Relaxed surfaces of Sc4C3 (I-43d)

Miller indices refer to the conventional cell with roughly a = 7.2 Å. A slab's termination, or an adsorbate's site, needn't be the most stable one. Unless it was free, the lattice is the bulk crystal's, which may come from another functional.

A (100) slab (18 C and 24 Sc atoms), relaxed in r2SCAN:
42
Lattice="7.2032 0 0 0 7.2032 0 0 0 25.7048" pbc="T T F"
Sc 1.644 2.574 7.682
Sc 5.022 1.163 8.01
C 7.014 1.803 8.579
C 2.95 1.527 8.943
Sc 0.37 6.845 8.903
Sc 6.595 3.982 8.983
C 1.64 4.485 9.092
C 5.431 6.214 9.135
Sc 3.725 3.696 9.495
Sc 3.273 6.546 9.65
C 3.696 1.538 10.226
Sc 1.422 2.006 10.607
Sc 5.846 1.423 10.783
C 6.302 3.596 11.146
C 0.78 7.102 11.055
Sc 1.366 4.941 11.363
Sc 5.712 5.746 11.361
C 3.53 5.352 11.752
Sc 3.925 3.233 12.428
Sc 3.243 0.295 12.462
C 5.402 0.727 12.852
C 1.801 2.58 12.852
Sc 0.358 0.295 13.243
Sc 6.879 3.233 13.277
C 0.071 5.352 13.953
Sc 2.235 4.941 14.342
Sc 5.093 5.746 14.343
C 4.503 3.596 14.558
C 2.822 7.102 14.65
Sc 4.959 1.423 14.922
Sc 2.179 2.006 15.098
C 7.109 1.538 15.479
Sc 0.329 6.546 16.055
Sc 7.079 3.696 16.21
C 1.961 4.485 16.613
C 5.374 6.214 16.57
Sc 4.21 3.982 16.722
C 0.651 1.527 16.762
Sc 3.232 6.845 16.802
C 3.791 1.803 17.125
Sc 5.783 1.163 17.694
Sc 1.958 2.574 18.023

A (100) slab (18 C and 24 Sc atoms), relaxed in r2SCAN with the first 17 atoms held:
42
Lattice="7.2032 0 0 0 7.2032 0 0 0 25.1583" pbc="T T F"
C 0 5.402 10.505
Sc 2.155 5.048 11.052
Sc 5.048 5.756 11.052
C 2.701 0 11.406
C 4.502 3.602 11.406
Sc 5.048 1.447 11.759
Sc 2.155 2.155 11.759
C 0 1.801 12.306
Sc 6.849 3.956 12.852
Sc 0.354 6.849 12.852
C 1.801 4.502 13.206
C 5.402 6.303 13.206
Sc 3.956 3.956 13.56
Sc 3.248 6.849 13.56
C 3.602 1.801 14.107
Sc 5.756 1.447 14.653
Sc 1.447 2.155 14.653
Sc 5.829 1.539 7.494
Sc 1.375 2.063 7.494
C 0.415 0.053 7.751
C 6.788 3.548 7.751
Sc 1.447 5.257 8.087
Sc 5.756 5.548 8.087
C 3.602 5.402 8.828
Sc 3.286 0.352 9.293
Sc 3.917 3.249 9.293
C 5.35 1.131 9.552
C 1.853 2.471 9.552
Sc 0.283 0.365 9.96
Sc 6.92 3.236 9.96
C 0.765 0.028 14.947
C 6.438 3.574 14.947
Sc 1.425 5.157 15.429
Sc 5.779 5.647 15.429
C 3.602 5.402 15.68
Sc 3.392 0.36 16.532
Sc 3.811 3.242 16.532
C 5.366 1.392 16.822
C 1.837 2.21 16.822
Sc 0.168 0.352 17.136
Sc 7.035 3.25 17.136
C 0 5.402 17.182

A (310) slab (30 C and 40 Sc atoms), relaxed in r2SCAN with the first 22 atoms held:
70
Lattice="7.2032 0 0 -3.6016 11.3892 0 0 0 25.9436" pbc="T T F"
Sc 3.248 5.471 10.989
Sc 1.447 11.165 10.989
C 5.402 1.993 11.151
Sc 0.354 6.142 11.212
C 3.602 10.535 11.151
Sc -1.447 10.942 11.66
C 2.701 7.403 12.006
Sc 5.756 3.864 12.351
Sc 0.354 8.664 12.799
C 1.801 1.424 12.86
C 3.602 4.271 12.86
Sc 1.447 3.641 13.023
Sc 3.248 9.335 13.023
C 0.9 10.82 13.145
Sc 6.849 0.915 13.266
Sc 5.048 6.61 13.266
C 0 5.979 13.429
C -1.801 8.827 13.429
Sc 3.956 1.587 13.49
Sc 2.155 6.386 13.938
C -0.9 2.847 14.284
Sc -1.447 10.698 14.629
Sc 2.067 1.802 7.884
Sc 3.913 6.853 8.078
Sc 5.221 1.394 8.403
C 0.037 2.442 8.389
C -2.225 8.75 8.428
Sc -0.216 7.333 8.499
C 3.521 3.339 8.682
C 1.752 10.69 8.725
Sc 1.512 4.412 8.766
Sc -0.371 10.173 8.77
Sc -3.285 10.667 8.913
C 1.927 6.606 8.988
Sc 5.628 3.98 9.336
C -1.588 6.194 9.633
C 2.395 0.589 9.652
Sc 2.123 8.53 10.068
Sc 0.368 1.876 10.523
C 0.002 8.806 10.584
Sc 3.231 2.485 10.729
Sc -2.119 8.159 10.673
C 1.105 4.027 10.896
C 5.413 5.634 10.946
Sc 3.954 4.132 15.085
C 3.64 11.202 15.143
Sc -0.389 4.743 15.288
C 1.777 8.206 15.267
Sc 1.536 10.471 15.319
C 4.646 6.228 15.399
Sc 1.412 2.016 15.526
Sc -0.396 7.773 15.598
C 3.581 1.433 15.676
Sc 3.958 8.351 15.805
C 1.774 4.249 16.009
Sc 5.674 1.755 16.242
C -1.213 9.697 16.677
Sc 1.965 6.211 17.094
C 5.376 3.704 17.235
Sc -3.272 11.036 17.387
Sc 3.26 0.147 17.497
C 1.769 10.965 17.537
Sc 5.026 5.869 17.555
C -0.132 6.879 17.639
C 1.323 1.68 17.738
Sc 3.176 3.11 17.653
C 3.635 7.861 17.929
Sc 1.624 8.873 17.869
Sc 0.256 3.585 18.034
Sc -1.55 8.469 18.437

A (211) slab (24 C and 32 Sc atoms), relaxed in r2SCAN with the first 22 atoms held:
56
Lattice="6.2381 0 0 0 10.1868 0 0 0 26.0594" pbc="T T F"
C 0.52 0.637 11.047
C 3.639 4.457 11.047
C 5.718 7.003 11.782
C 2.599 8.277 11.782
Sc 1.875 5.594 11.861
Sc 4.994 9.686 11.861
C 3.639 1.273 12.15
C 0.52 3.82 12.15
Sc 1.875 0 12.728
Sc 4.994 5.093 12.728
Sc 6.034 2.046 13.331
Sc 2.915 3.047 13.331
Sc 0.613 7.64 13.62
Sc 3.732 7.64 13.62
C 2.599 5.73 13.988
C 5.718 9.55 13.988
C 1.56 1.91 14.723
C 4.679 3.183 14.723
Sc 3.954 0.501 14.802
Sc 0.835 4.593 14.802
C 5.718 6.367 15.091
C 2.599 8.913 15.091
Sc 2.086 1.659 7.546
Sc 5.206 3.434 7.546
Sc 6 7.392 7.903
Sc 2.88 7.888 7.903
C 4.689 5.638 8.161
C 1.57 9.642 8.161
C 3.81 2.053 8.736
C 0.691 3.04 8.736
Sc 5.945 0.45 8.898
Sc 2.826 4.643 8.898
C 1.546 6.51 9.14
C 4.665 8.77 9.14
Sc 2.964 0.006 9.828
Sc 6.083 5.088 9.828
Sc 3.961 7.083 10.455
Sc 0.842 8.198 10.455
Sc 1.682 2.527 10.72
Sc 4.801 2.567 10.72
Sc 0.822 0.052 15.678
Sc 3.942 5.042 15.678
Sc 1.898 7.071 16.262
Sc 5.017 8.21 16.262
Sc 2.722 2.54 16.792
Sc 5.841 2.553 16.792
C 4.664 0.456 16.908
C 1.545 4.637 16.908
C 3.766 6.918 17.505
C 0.647 8.362 17.505
C 1.405 1.076 17.718
C 4.524 4.017 17.718
Sc 5.86 5.746 17.664
Sc 2.741 9.534 17.664
Sc 2.959 5.185 18.505
Sc 6.078 10.095 18.505

A (332) slab (42 C and 56 Sc atoms), relaxed in r2SCAN with the first 34 atoms held:
98
Lattice="10.1868 0 0 0 11.9451 0 0 0 25.6368" pbc="T T F"
C 1.91 2.443 10.864
C 8.277 8.416 10.864
C 9.55 0.271 11.248
C 0.637 6.244 11.248
Sc 4.593 1.852 11.289
Sc 5.594 7.824 11.289
Sc 2.547 4.334 11.906
Sc 7.64 10.307 11.906
Sc 0 2.279 12.044
Sc 0 8.251 12.044
Sc 7.14 3.481 12.057
Sc 3.047 9.453 12.057
C 6.367 0.814 12.208
C 3.82 6.787 12.208
C 7.003 5.701 12.4
C 3.183 11.674 12.4
C 4.457 3.529 12.784
Sc 9.686 5.109 12.825
C 5.73 9.502 12.784
Sc 0.501 11.082 12.825
Sc 2.547 1.619 13.442
Sc 7.64 7.592 13.442
Sc 8.141 0.766 13.593
Sc 5.093 5.536 13.58
Sc 2.046 6.738 13.593
Sc 5.093 11.509 13.58
C 1.273 4.072 13.744
C 8.913 10.045 13.744
C 8.277 2.986 13.936
C 1.91 8.959 13.936
C 0.637 0.814 14.32
C 9.55 6.787 14.32
Sc 5.594 2.395 14.361
Sc 4.593 8.367 14.361
Sc 1.912 5.578 7.557
Sc 8.275 11.551 7.557
C 9.901 4.304 7.836
C 0.286 10.276 7.836
C 7.99 1.671 7.988
C 9.811 5.612 8.025
C 2.197 7.644 7.988
C 0.376 11.585 8.025
Sc 5.757 1.263 8.34
Sc 10.081 1.983 8.305
Sc 4.43 7.235 8.34
Sc 0.106 7.955 8.305
Sc 7.695 3.785 8.703
Sc 2.492 9.758 8.703
Sc 3.164 2.825 9.068
Sc 7.023 8.798 9.068
C 3.872 0.568 9.275
C 6.315 6.541 9.275
C 3.056 5.082 9.363
C 7.131 11.054 9.363
C 5.772 2.958 9.727
C 4.415 8.931 9.727
Sc 0.583 4.465 9.93
Sc 9.604 10.438 9.93
Sc 7.74 1.099 10.336
Sc 5.11 4.998 10.348
Sc 2.447 7.071 10.336
Sc 5.077 10.971 10.348
Sc 2.029 0.264 10.466
Sc 8.158 6.237 10.466
C 8.886 3.542 10.672
C 1.301 9.514 10.672
Sc 7.633 4.936 14.949
Sc 2.554 10.909 14.949
Sc 10.137 2.845 15.082
Sc 3.036 4.038 15.134
Sc 0.05 8.817 15.082
Sc 7.15 10.01 15.134
C 3.699 1.438 15.496
C 6.488 7.41 15.496
C 6.998 0.33 15.567
C 3.189 6.303 15.567
C 5.64 4.022 15.81
Sc 0.489 5.641 15.831
C 4.547 9.994 15.81
Sc 9.698 11.614 15.831
Sc 7.643 2.459 16.485
Sc 2.544 8.431 16.485
Sc 5.04 0.041 16.62
C 8.947 4.486 16.608
Sc 5.147 6.014 16.62
C 1.24 10.458 16.608
Sc 1.752 1.302 16.727
Sc 8.434 7.274 16.727
C 1.874 3.635 17.096
C 8.313 9.607 17.096
C 9.522 1.448 17.235
C 0.665 7.42 17.235
Sc 4.447 3.026 17.332
Sc 5.74 8.999 17.332
Sc 2.467 5.732 17.767
Sc 7.72 11.705 17.767
Sc 10.072 3.398 18.064
Sc 0.115 9.371 18.064
